Relaxed structures from a DFT study of these cases:
- MoCl5 adsorbed on a full inhibitor layer of ethanol (bound by EtOH → C2H5O* + ½ H2; 5.9 per nm²) on bare Mo(110)
- the reaction MoCl5 → MoCl4* + Cl* at a full inhibitor layer of ethanol (bound by EtOH → C2H5O* + ½ H2; 5.9 per nm²) on bare Mo(110)
- MoCl5 adsorbed on a full inhibitor layer of ethanol (bound by EtOH → C2H5O* + ½ H2; 5.9 per nm²), less one molecule per cell, on bare Mo(110)

They can include metastable forms and reference structures, such as a clean host or a free molecule. Learned potentials proposed many of the starting structures, and made any amorphous part.

A slab (C18Cl5H45Mo89O9, net moment 2.1 μB), relaxed in r2SCAN+rVV10 with the first 44 atoms held:
166
Lattice="12.9631 0 0 -6.1003 11.8623 0 0 0 27.5" pbc="T T F"
Mo 6.482 0 6
Mo 9.15 0.539 6
Mo 11.819 1.078 6
Mo 1.525 1.618 6
Mo 4.194 2.157 6
Mo 6.863 2.696 6
Mo 9.532 3.235 6
Mo -0.762 3.774 6
Mo 1.906 4.314 6
Mo 4.575 4.853 6
Mo 7.244 5.392 6
Mo -3.05 5.931 6
Mo -0.381 6.47 6
Mo 2.288 7.01 6
Mo 4.957 7.549 6
Mo 7.625 8.088 6
Mo -2.669 8.627 6
Mo 0 9.166 6
Mo 2.669 9.706 6
Mo 5.338 10.245 6
Mo -4.957 10.784 6
Mo -2.288 11.323 6
Mo 0 0 8.223
Mo 2.669 0.539 8.223
Mo 5.338 1.078 8.223
Mo 8.007 1.618 8.223
Mo 10.676 2.157 8.223
Mo 0.381 2.696 8.223
Mo 3.05 3.235 8.223
Mo 5.719 3.774 8.223
Mo 8.388 4.314 8.223
Mo -1.906 4.853 8.223
Mo 0.763 5.392 8.223
Mo 3.431 5.931 8.223
Mo 6.1 6.47 8.223
Mo 8.769 7.01 8.223
Mo -1.525 7.549 8.223
Mo 1.144 8.088 8.223
Mo 3.813 8.627 8.223
Mo 6.482 9.166 8.223
Mo -3.813 9.706 8.223
Mo -1.144 10.245 8.223
Mo 1.525 10.784 8.223
Mo 4.194 11.323 8.223
Mo 4.194 2.167 10.45
Mo 9.543 3.224 10.442
Mo 4.581 4.876 10.444
Mo 7.27 5.407 10.443
Mo -2.691 8.621 10.419
Mo 2.681 9.715 10.424
Mo -4.964 10.77 10.424
Mo 9.175 0.543 10.497
Mo 11.84 1.072 10.472
Mo 1.538 1.606 10.455
Mo 6.877 2.698 10.451
Mo -0.743 3.785 10.469
Mo 1.899 4.308 10.452
Mo 9.908 5.927 10.464
Mo -0.379 6.492 10.463
Mo 2.273 7.004 10.495
Mo 4.943 7.557 10.469
Mo 7.609 8.066 10.499
Mo 0.007 9.167 10.474
Mo 5.325 10.247 10.466
Mo -2.263 11.346 10.466
Mo 0.395 11.859 10.453
Mo 5.754 3.76 12.511
Mo -1.92 4.857 12.497
Mo -0.01 0.115 12.604
Mo 2.549 0.503 12.576
Mo 7.953 1.65 12.566
Mo 0.349 2.805 12.642
Mo 3.156 3.231 12.594
Mo 3.417 5.826 12.595
Mo -1.518 7.531 12.631
Mo 1.201 8.134 12.568
Mo 6.528 9.156 12.575
Mo -3.759 9.767 12.56
Mo -1.202 10.185 12.556
Mo 4.1 11.196 12.64
Mo 10.714 2.241 12.729
Mo 8.366 4.363 12.722
Mo 6.112 6.352 12.739
Mo 8.843 7.057 12.716
Mo 3.889 8.609 12.666
Mo 1.544 10.835 12.655
Mo 5.405 1.101 12.753
Mo 0.836 5.372 12.836
O 11.311 0.529 14.034
O 3.577 1.604 14.047
O 9.002 2.679 14.098
O 4.487 6.919 14.087
O 0.06 7.089 14.061
O 8.061 8.792 14.072
O -0.149 11.271 14.064
O 7.764 5.931 14.172
O 0.589 3.977 14.427
H -3.08 10.537 14.805
H -1.252 3.384 15.145
C 11.709 0.469 15.432
C 3.188 1.612 15.449
H 6.877 1.649 15.44
C -4.791 9.386 15.394
H 7.477 10.227 15.426
H -0.158 0.446 15.459
H 2.097 1.526 15.467
C 8.869 2.43 15.512
C -0.386 3.986 15.471
C 4.408 6.541 15.485
C -0.137 7.429 15.457
H -0.351 8.498 15.492
H 5.25 10.236 15.518
C -0.22 11.138 15.513
H -0.757 5.007 15.603
H 5.148 5.751 15.647
C 7.841 6.015 15.614
H 3.423 6.096 15.639
C -3.388 9.86 15.623
H 1.515 9.869 15.627
H 9.313 1.451 15.709
H 6.942 3.378 15.684
H 3.171 3.746 15.671
H -3.226 7.007 15.691
H -2.677 9.04 15.695
H -0.968 10.381 15.749
H 9.844 5.249 15.781
H -1.029 6.904 15.807
H 5.522 0.218 15.925
H 3.607 0.731 15.934
H 11.397 1.4 15.91
C 7.429 2.44 15.95
H 7.264 6.886 15.922
H 1.929 7.666 15.939
H 1.84 11.576 15.927
H 9.455 3.189 16.039
H 7.345 5.131 16.018
C 3.644 2.873 16.13
H 4.729 2.979 16.061
C 9.26 6.115 16.101
C 1.118 10.775 16.094
C 5.024 11.125 16.109
H 1.305 6.03 16.215
H 3.89 8.499 16.203
H 7.873 8.664 16.152
H 3.939 11.198 16.195
C 1.069 7.093 16.285
H 5.621 8.152 16.257
C 4.63 7.718 16.393
H -3.328 10.476 16.523
H 0.527 2.43 16.669
C 0.171 3.455 16.772
H 7.351 2.287 17.029
H 1.001 4.066 17.128
H 5.458 11.005 17.104
H 3.372 2.824 17.187
H 9.277 6.193 17.191
H 1.008 10.611 17.169
H 0.877 7.347 17.33
H 4.544 7.408 17.437
H -0.606 3.466 17.54
Cl -4.828 11.805 18.132
Cl -1.691 8.712 18.306
Cl 4.512 0.114 18.604
Cl 8.016 8.579 18.833
Mo -3.266 10.284 18.968
Cl -3.238 10.428 21.189

A slab (C18Cl5H45Mo89O9, net moment 0.7 μB), relaxed in r2SCAN+rVV10 with the first 44 atoms held:
166
Lattice="12.9631 0 0 -6.1003 11.8623 0 0 0 27.5" pbc="T T F"
Mo 6.482 0 6
Mo 9.15 0.539 6
Mo 11.819 1.078 6
Mo 1.525 1.618 6
Mo 4.194 2.157 6
Mo 6.863 2.696 6
Mo 9.532 3.235 6
Mo -0.762 3.774 6
Mo 1.906 4.314 6
Mo 4.575 4.853 6
Mo 7.244 5.392 6
Mo -3.05 5.931 6
Mo -0.381 6.47 6
Mo 2.288 7.01 6
Mo 4.957 7.549 6
Mo 7.625 8.088 6
Mo -2.669 8.627 6
Mo 0 9.166 6
Mo 2.669 9.706 6
Mo 5.338 10.245 6
Mo -4.957 10.784 6
Mo -2.288 11.323 6
Mo 0 0 8.223
Mo 2.669 0.539 8.223
Mo 5.338 1.078 8.223
Mo 8.007 1.618 8.223
Mo 10.676 2.157 8.223
Mo 0.381 2.696 8.223
Mo 3.05 3.235 8.223
Mo 5.719 3.774 8.223
Mo 8.388 4.314 8.223
Mo -1.906 4.853 8.223
Mo 0.763 5.392 8.223
Mo 3.431 5.931 8.223
Mo 6.1 6.47 8.223
Mo 8.769 7.01 8.223
Mo -1.525 7.549 8.223
Mo 1.144 8.088 8.223
Mo 3.813 8.627 8.223
Mo 6.482 9.166 8.223
Mo -3.813 9.706 8.223
Mo -1.144 10.245 8.223
Mo 1.525 10.784 8.223
Mo 4.194 11.323 8.223
Mo 9.19 0.552 10.429
Mo 11.847 1.061 10.434
Mo 1.543 1.601 10.432
Mo 6.861 2.67 10.444
Mo 1.86 4.314 10.441
Mo 4.565 4.846 10.439
Mo 9.896 5.923 10.405
Mo -2.696 8.616 10.441
Mo 2.657 9.699 10.431
Mo 6.511 0.009 10.464
Mo 4.187 2.149 10.486
Mo 9.519 3.219 10.472
Mo -0.759 3.776 10.48
Mo 7.244 5.402 10.451
Mo -0.413 6.472 10.486
Mo 2.256 6.991 10.463
Mo 4.947 7.548 10.476
Mo 7.61 8.07 10.504
Mo -0.002 9.157 10.484
Mo 5.338 10.229 10.47
Mo -4.952 10.762 10.461
Mo -2.262 11.329 10.473
Mo 8.343 4.357 12.53
Mo 1.637 10.843 12.538
Mo 0.053 0.004 12.57
Mo 10.612 2.113 12.581
Mo 0.266 2.616 12.64
Mo 2.995 3.266 12.566
Mo 5.653 3.822 12.587
Mo 3.305 5.948 12.559
Mo -1.546 7.464 12.599
Mo 3.771 8.532 12.628
Mo -3.714 9.731 12.594
Mo -1.12 10.16 12.583
Mo 4.222 11.191 12.569
Mo 2.625 0.399 12.697
Mo 5.362 1.101 12.683
Mo -2.047 4.868 12.653
Mo 5.938 6.45 12.703
Mo 8.823 6.973 12.665
Mo 1.144 8.169 12.703
Mo 7.984 1.622 12.762
Mo 0.684 5.435 12.828
Mo 6.47 9.154 12.771
O -0.531 4.108 14.042
O 5.312 8.017 14.139
O 8.249 8.568 14.071
O 9.256 5.342 14.244
O -0.087 7.073 14.166
O 0.68 9.873 14.162
O 5.945 10.852 14.187
O 9.527 2.039 14.342
O 4.112 0.576 14.454
Cl 1.897 2.286 14.681
Mo 4.377 2.625 14.653
Cl 5.394 4.978 14.822
Cl 2.28 5.431 14.771
Cl 6.704 1.961 14.95
H 9.549 0.17 15.207
H -0.203 0.617 15.205
H 2.402 10.341 15.164
H -1.377 10.643 15.206
H 1.143 11.568 15.209
H 10.902 3.55 15.262
H -2.478 9.113 15.321
C 1.329 10.501 15.31
H -5.332 11.041 15.33
C 9.891 1.189 15.428
H 10.979 1.162 15.449
H 8.654 3.754 15.398
C -1.11 4.074 15.367
H 7.596 5.151 15.43
H -2.604 7.354 15.359
C 6.6 11.395 15.354
C 8.637 4.842 15.464
C 0.195 7.574 15.502
H 1.257 7.816 15.507
C 8.488 8.394 15.479
H -1.328 5.11 15.597
C 5.388 8.056 15.58
H -0.369 8.495 15.568
C -1.696 11.615 15.597
H 7.952 7.495 15.788
C -3.007 8.278 15.776
H 5.983 8.925 15.83
H 3.475 8.973 15.83
H 5.918 7.162 15.912
H 8.055 9.244 16.01
H -3.69 10.97 16.031
H 5.245 0.207 16.122
H 3.469 7.216 16.076
C 4.038 8.131 16.233
H -0.248 2.351 16.366
C -0.304 3.434 16.473
H 0.712 3.816 16.548
C -2.868 11.477 16.53
H 4.876 10.888 16.572
H 0.471 5.807 16.743
C -0.098 6.729 16.719
C 0.97 10.107 16.738
C 5.938 11.098 16.696
C 9.398 1.641 16.792
C 9.199 5.257 16.812
H 2.907 0.59 16.888
H 8.314 1.7 16.856
H -1.157 6.522 16.863
H -2.834 8.29 16.855
H -0.101 10.066 16.931
H 10.219 4.929 16.995
H 9.143 6.325 16.999
H 9.812 2.613 17.062
Cl 4.276 2.815 17.108
H 1.421 9.172 17.061
H 6.392 10.251 17.213
H 4.168 8.283 17.309
H 12.137 0.104 17.351
H -0.821 3.646 17.414
H -2.567 10.881 17.396
H 1.377 10.902 17.371
H 9.744 0.922 17.539
H 8.563 4.767 17.556
H 0.222 7.33 17.576

A slab (C18Cl5H45Mo89O9, net moment 2 μB), relaxed in r2SCAN+rVV10 with the first 44 atoms held:
166
Lattice="12.9631 0 0 -6.1003 11.8623 0 0 0 27.5" pbc="T T F"
Mo 6.482 0 6
Mo 9.15 0.539 6
Mo 11.819 1.078 6
Mo 1.525 1.618 6
Mo 4.194 2.157 6
Mo 6.863 2.696 6
Mo 9.532 3.235 6
Mo -0.762 3.774 6
Mo 1.906 4.314 6
Mo 4.575 4.853 6
Mo 7.244 5.392 6
Mo -3.05 5.931 6
Mo -0.381 6.47 6
Mo 2.288 7.01 6
Mo 4.957 7.549 6
Mo 7.625 8.088 6
Mo -2.669 8.627 6
Mo 0 9.166 6
Mo 2.669 9.706 6
Mo 5.338 10.245 6
Mo -4.957 10.784 6
Mo -2.288 11.323 6
Mo 0 0 8.223
Mo 2.669 0.539 8.223
Mo 5.338 1.078 8.223
Mo 8.007 1.618 8.223
Mo 10.676 2.157 8.223
Mo 0.381 2.696 8.223
Mo 3.05 3.235 8.223
Mo 5.719 3.774 8.223
Mo 8.388 4.314 8.223
Mo -1.906 4.853 8.223
Mo 0.763 5.392 8.223
Mo 3.431 5.931 8.223
Mo 6.1 6.47 8.223
Mo 8.769 7.01 8.223
Mo -1.525 7.549 8.223
Mo 1.144 8.088 8.223
Mo 3.813 8.627 8.223
Mo 6.482 9.166 8.223
Mo -3.813 9.706 8.223
Mo -1.144 10.245 8.223
Mo 1.525 10.784 8.223
Mo 4.194 11.323 8.223
Mo 9.543 3.217 10.438
Mo 4.577 4.876 10.441
Mo -2.691 8.622 10.422
Mo 2.682 9.715 10.42
Mo -4.961 10.77 10.424
Mo 9.176 0.542 10.497
Mo 11.841 1.071 10.474
Mo 1.537 1.606 10.454
Mo 4.192 2.169 10.451
Mo 6.875 2.7 10.451
Mo -0.745 3.781 10.467
Mo 1.893 4.308 10.452
Mo 7.274 5.405 10.453
Mo 9.91 5.923 10.457
Mo -0.379 6.492 10.462
Mo 2.27 7.004 10.494
Mo 4.944 7.557 10.466
Mo 7.608 8.066 10.499
Mo 0.007 9.167 10.476
Mo 5.325 10.244 10.466
Mo -2.263 11.347 10.467
Mo 0.397 11.86 10.455
Mo 5.744 3.758 12.515
Mo -1.941 4.852 12.494
Mo -0.003 0.102 12.598
Mo 2.553 0.504 12.587
Mo 7.954 1.661 12.572
Mo 0.346 2.805 12.64
Mo 3.149 3.235 12.589
Mo 3.413 5.833 12.587
Mo -1.531 7.537 12.638
Mo 1.198 8.138 12.575
Mo 6.54 9.158 12.58
Mo -3.743 9.772 12.564
Mo -1.206 10.189 12.569
Mo 4.105 11.194 12.638
Mo 5.402 1.119 12.743
Mo 10.689 2.244 12.737
Mo 8.375 4.353 12.726
Mo 6.079 6.366 12.728
Mo 8.849 7.059 12.717
Mo 3.881 8.609 12.664
Mo 1.547 10.827 12.652
Mo 0.809 5.371 12.834
O 11.325 0.532 14.034
O 3.592 1.613 14.048
O 8.136 8.719 14.039
O -0.137 11.294 14.039
O 7.729 5.925 14.135
O 4.451 6.934 14.093
O 0.045 7.086 14.061
O 9.01 2.61 14.152
O 0.565 3.977 14.429
H -1.26 3.333 15.146
H -4.927 11.088 15.107
C 11.754 0.513 15.423
H -0.13 0.698 15.425
H 6.801 1.926 15.417
C -0.257 7.41 15.443
H 9.205 1.052 15.453
H 2.179 1.57 15.534
C 3.266 1.663 15.461
C 8.931 2.109 15.505
C -0.412 3.961 15.47
H 3.228 6.171 15.549
C 4.236 6.585 15.481
H -0.486 8.476 15.472
C 8.258 8.989 15.463
H 1.383 9.713 15.521
H 5.683 10.243 15.474
H -3.275 10.598 15.49
C -0.225 11.139 15.483
H 3.216 3.801 15.626
H -0.818 4.969 15.602
C 7.676 5.825 15.572
H 9.49 4.683 15.697
H 4.937 5.785 15.731
H -1.173 6.877 15.711
C -4.326 10.414 15.723
H -1.057 10.462 15.694
H 6.975 5.015 15.789
H 5.631 0.244 15.916
H 11.289 1.353 15.936
H 4.813 3.08 15.93
H -3.955 8.311 15.871
H 7.294 8.767 15.922
H 1.862 11.354 15.943
H 3.715 0.8 15.953
H -3.262 6.404 16.018
H 7.249 6.749 15.962
H 3.756 8.6 16.04
C 7.566 2.259 16.124
H 9.685 2.634 16.101
C 3.738 2.952 16.079
H 1.753 7.669 16.139
C 1.066 10.616 16.05
C 5.314 11.071 16.083
C 9.033 5.555 16.168
H 4.234 10.95 16.187
H 1.14 6.013 16.288
H 7.351 3.289 16.398
C 0.875 7.068 16.368
C 4.395 7.781 16.38
H 5.424 8.139 16.399
H 0.522 2.421 16.668
C 0.161 3.443 16.77
H -4.52 10.646 16.77
H 7.492 1.652 17.03
H 0.994 4.057 17.113
H 0.93 10.393 17.11
H 5.776 11.015 17.073
H 3.538 2.93 17.152
H 8.941 5.379 17.242
H 0.574 7.279 17.396
H 4.113 7.521 17.402
H -0.607 3.453 17.548
Cl -1.977 9.07 17.852
Cl 1.871 0.711 18.529
Cl 5.096 0.238 18.685
Mo -2.953 10.75 19.106
Cl 8.016 9.427 19.167
Cl -2.563 10.581 21.292

A slab (C18H45Mo88O9), relaxed in r2SCAN+rVV10 with the first 44 atoms held:
160
Lattice="12.9631 0 0 -6.1003 11.8623 0 0 0 25" pbc="T T F"
Mo 6.482 0 6
Mo 9.15 0.539 6
Mo 11.819 1.078 6
Mo 1.525 1.618 6
Mo 4.194 2.157 6
Mo 6.863 2.696 6
Mo 9.532 3.235 6
Mo -0.762 3.774 6
Mo 1.906 4.314 6
Mo 4.575 4.853 6
Mo 7.244 5.392 6
Mo -3.05 5.931 6
Mo -0.381 6.47 6
Mo 2.288 7.01 6
Mo 4.957 7.549 6
Mo 7.625 8.088 6
Mo -2.669 8.627 6
Mo 0 9.166 6
Mo 2.669 9.706 6
Mo 5.338 10.245 6
Mo -4.957 10.784 6
Mo -2.288 11.323 6
Mo 0 0 8.223
Mo 2.669 0.539 8.223
Mo 5.338 1.078 8.223
Mo 8.007 1.618 8.223
Mo 10.676 2.157 8.223
Mo 0.381 2.696 8.223
Mo 3.05 3.235 8.223
Mo 5.719 3.774 8.223
Mo 8.388 4.314 8.223
Mo -1.906 4.853 8.223
Mo 0.763 5.392 8.223
Mo 3.431 5.931 8.223
Mo 6.1 6.47 8.223
Mo 8.769 7.01 8.223
Mo -1.525 7.549 8.223
Mo 1.144 8.088 8.223
Mo 3.813 8.627 8.223
Mo 6.482 9.166 8.223
Mo -3.813 9.706 8.223
Mo -1.144 10.245 8.223
Mo 1.525 10.784 8.223
Mo 4.194 11.323 8.223
Mo 4.193 2.167 10.449
Mo 6.872 2.696 10.446
Mo 9.542 3.22 10.438
Mo 4.577 4.877 10.439
Mo -2.689 8.623 10.424
Mo 2.679 9.712 10.425
Mo -4.96 10.771 10.427
Mo 9.176 0.541 10.493
Mo 11.838 1.073 10.468
Mo 1.537 1.607 10.451
Mo -0.746 3.782 10.464
Mo 1.895 4.308 10.451
Mo 7.275 5.403 10.453
Mo 9.912 5.927 10.455
Mo -0.378 6.492 10.459
Mo 2.269 7.003 10.494
Mo 4.947 7.556 10.465
Mo 7.611 8.069 10.498
Mo 0.005 9.166 10.476
Mo 5.327 10.243 10.468
Mo -2.264 11.345 10.47
Mo 0.395 11.86 10.457
Mo 5.741 3.751 12.514
Mo -1.942 4.848 12.491
Mo 0.003 0.105 12.599
Mo 2.547 0.502 12.588
Mo 7.953 1.66 12.575
Mo 0.349 2.804 12.631
Mo 3.149 3.238 12.585
Mo 3.413 5.832 12.59
Mo -1.534 7.532 12.642
Mo 1.196 8.137 12.571
Mo 6.539 9.164 12.584
Mo -3.745 9.778 12.584
Mo -1.21 10.188 12.576
Mo 1.541 10.835 12.65
Mo 4.102 11.195 12.633
Mo 10.69 2.244 12.732
Mo 8.353 4.355 12.692
Mo 6.068 6.389 12.72
Mo 8.859 7.074 12.716
Mo 3.881 8.609 12.664
Mo 5.41 1.117 12.754
Mo 0.802 5.365 12.827
O 11.322 0.517 14.045
O 3.575 1.612 14.069
O 7.732 5.917 14.128
O 4.45 6.911 14.118
O 0.041 7.094 14.082
O 8.15 8.746 14.097
O -0.153 11.282 14.09
O 9.026 2.572 14.176
O 0.582 3.959 14.459
H -1.25 3.295 15.138
C 11.785 0.464 15.404
H -0.095 0.639 15.381
H 9.226 0.975 15.426
H 5.732 10.189 15.432
H -3.178 10.486 15.417
H 2.123 1.612 15.501
C 3.216 1.657 15.453
H 6.838 1.883 15.46
C 8.971 2.038 15.501
C -0.413 3.935 15.468
C 7.68 5.734 15.541
C 4.269 6.524 15.486
C -0.236 7.38 15.458
H -0.476 8.444 15.525
C 8.362 8.888 15.507
H 1.385 9.705 15.53
C -0.242 11.107 15.511
H 3.253 3.79 15.625
H 9.476 4.562 15.593
H -0.841 4.936 15.595
H 3.26 6.115 15.581
H -4.835 11.031 15.61
H 6.975 4.915 15.718
H 4.968 5.71 15.7
H -1.141 6.828 15.735
H -1.063 10.412 15.715
H -3.855 8.143 15.799
H 3.613 0.766 15.945
C -4.127 10.261 15.91
H 5.598 0.207 15.959
H 11.345 1.295 15.958
H 4.803 3.014 15.992
H 9.723 6.252 15.996
H 7.26 6.634 15.995
H 7.42 8.655 16.014
C 5.351 11.008 16.048
H 1.846 11.339 15.974
H 9.743 2.535 16.103
C 3.72 2.924 16.102
C 9.038 5.412 16.118
H 1.787 7.637 16.117
H 3.797 8.513 16.147
C 1.059 10.592 16.078
H 4.27 10.876 16.132
C 7.62 2.197 16.157
H 1.194 5.974 16.215
H 7.424 3.228 16.443
C 0.92 7.02 16.352
C 4.467 7.693 16.417
H 5.49 8.069 16.364
H 0.508 2.411 16.695
C 0.137 3.432 16.789
H -3.994 10.296 16.997
H 5.795 10.948 17.046
H 7.571 1.579 17.058
H 0.958 4.058 17.142
H 0.942 10.341 17.137
H 3.468 2.927 17.167
H 8.952 5.173 17.182
H 0.651 7.182 17.399
H 4.259 7.395 17.448
H -0.652 3.441 17.548

A slab (C16Cl5H40Mo89O8), relaxed in r2SCAN+rVV10 with the first 44 atoms held:
158
Lattice="12.9631 0 0 -6.1003 11.8623 0 0 0 27.5" pbc="T T F"
Mo 6.482 0 6
Mo 9.15 0.539 6
Mo 11.819 1.078 6
Mo 1.525 1.618 6
Mo 4.194 2.157 6
Mo 6.863 2.696 6
Mo 9.532 3.235 6
Mo -0.762 3.774 6
Mo 1.906 4.314 6
Mo 4.575 4.853 6
Mo 7.244 5.392 6
Mo -3.05 5.931 6
Mo -0.381 6.47 6
Mo 2.288 7.01 6
Mo 4.957 7.549 6
Mo 7.625 8.088 6
Mo -2.669 8.627 6
Mo 0 9.166 6
Mo 2.669 9.706 6
Mo 5.338 10.245 6
Mo -4.957 10.784 6
Mo -2.288 11.323 6
Mo 0 0 8.223
Mo 2.669 0.539 8.223
Mo 5.338 1.078 8.223
Mo 8.007 1.618 8.223
Mo 10.676 2.157 8.223
Mo 0.381 2.696 8.223
Mo 3.05 3.235 8.223
Mo 5.719 3.774 8.223
Mo 8.388 4.314 8.223
Mo -1.906 4.853 8.223
Mo 0.763 5.392 8.223
Mo 3.431 5.931 8.223
Mo 6.1 6.47 8.223
Mo 8.769 7.01 8.223
Mo -1.525 7.549 8.223
Mo 1.144 8.088 8.223
Mo 3.813 8.627 8.223
Mo 6.482 9.166 8.223
Mo -3.813 9.706 8.223
Mo -1.144 10.245 8.223
Mo 1.525 10.784 8.223
Mo 4.194 11.323 8.223
Mo 9.177 0.546 10.439
Mo 11.837 1.066 10.415
Mo 4.203 2.156 10.449
Mo 9.521 3.245 10.44
Mo -0.372 6.475 10.442
Mo -2.679 8.634 10.435
Mo 2.687 9.724 10.426
Mo 6.508 0.004 10.464
Mo 1.54 1.645 10.481
Mo 6.853 2.706 10.467
Mo -0.741 3.77 10.466
Mo 1.91 4.304 10.473
Mo 4.576 4.866 10.481
Mo 7.238 5.409 10.456
Mo -3.046 5.931 10.468
Mo 2.284 7.016 10.475
Mo 4.949 7.566 10.451
Mo 7.626 8.102 10.488
Mo 0.009 9.159 10.468
Mo 5.339 10.243 10.454
Mo -4.96 10.798 10.462
Mo -2.273 11.342 10.473
Mo -1.959 4.866 12.55
Mo -1.169 10.259 12.534
Mo 2.7 0.532 12.555
Mo 8.008 1.716 12.595
Mo 10.745 2.088 12.575
Mo 5.682 3.785 12.558
Mo 3.448 5.938 12.562
Mo 8.771 7.052 12.56
Mo 1.166 8.132 12.583
Mo 3.867 8.642 12.603
Mo 6.487 9.165 12.578
Mo 1.521 10.8 12.631
Mo -6.008 11.855 12.58
Mo 0.34 2.698 12.677
Mo 3.146 3.307 12.711
Mo 0.728 5.414 12.65
Mo 6.205 6.536 12.736
Mo -1.498 7.562 12.672
Mo -3.681 9.754 12.739
Mo 4.095 11.288 12.671
Mo 8.406 4.359 12.752
Mo 5.41 1.095 12.859
O 3.653 1.574 14.127
O 1.493 3.776 14.117
O 6.66 4.888 14.114
O 0.11 7.039 14.137
O 4.372 7.114 14.104
O -3.175 8.101 14.127
O 7.414 10.32 14.11
O -0.07 11.156 14.101
Mo 9.465 2.225 14.712
Cl -1.031 2.273 14.846
Cl 9.768 4.699 14.847
Cl 6.973 1.842 14.87
Cl 3.672 11.642 15.089
H 2.688 6.935 15.218
H 0.083 4.624 15.309
H -0.578 9.604 15.3
H 5.736 10.074 15.256
C 3.187 1.219 15.439
C 1.151 4.411 15.368
H 1.703 5.349 15.377
C 3.76 7.02 15.405
C 6.813 10.142 15.417
C -0.375 10.667 15.426
H 3.087 0.128 15.464
H 2.181 1.628 15.531
C 6.364 4.779 15.527
C -0.408 7.122 15.478
H 8.303 7.78 15.464
C -3.582 7.913 15.495
H -1.172 7.894 15.458
H 5.293 4.558 15.59
H -0.919 6.18 15.697
H -1.304 11.141 15.736
H 6.428 6.918 15.791
H 3.658 9.131 15.779
H 7.158 9.185 15.811
H 6.909 3.927 15.925
H 4.1 6.098 15.884
H -3.148 6.982 15.859
H -3.412 10.012 15.88
H -0.129 0.345 16.002
H 1.214 8.309 16.242
H 1.635 10.384 16.152
C 6.73 6.01 16.315
C 4.012 8.225 16.274
H 4.321 2.763 16.424
C -3.22 9.071 16.395
C 7.099 11.259 16.388
C 4.098 1.702 16.542
H 7.801 6.036 16.504
H 5.065 8.345 16.518
C 0.704 10.854 16.465
H 5.046 1.172 16.56
C 0.595 7.469 16.552
H -4.805 11.348 16.628
H 7.022 0.034 16.688
H 0.9 2.716 16.711
C 1.424 3.669 16.653
H -2.177 9.059 16.711
H 2.486 3.523 16.828
H 1.241 6.639 16.829
Cl 9.368 2.373 17.18
H 3.461 8.113 17.211
H 6.22 5.981 17.281
H -3.841 9.04 17.293
H 6.557 11.054 17.315
H 0.047 7.77 17.45
H 0.363 10.365 17.382
H 3.604 1.556 17.506
H 1.037 4.293 17.465
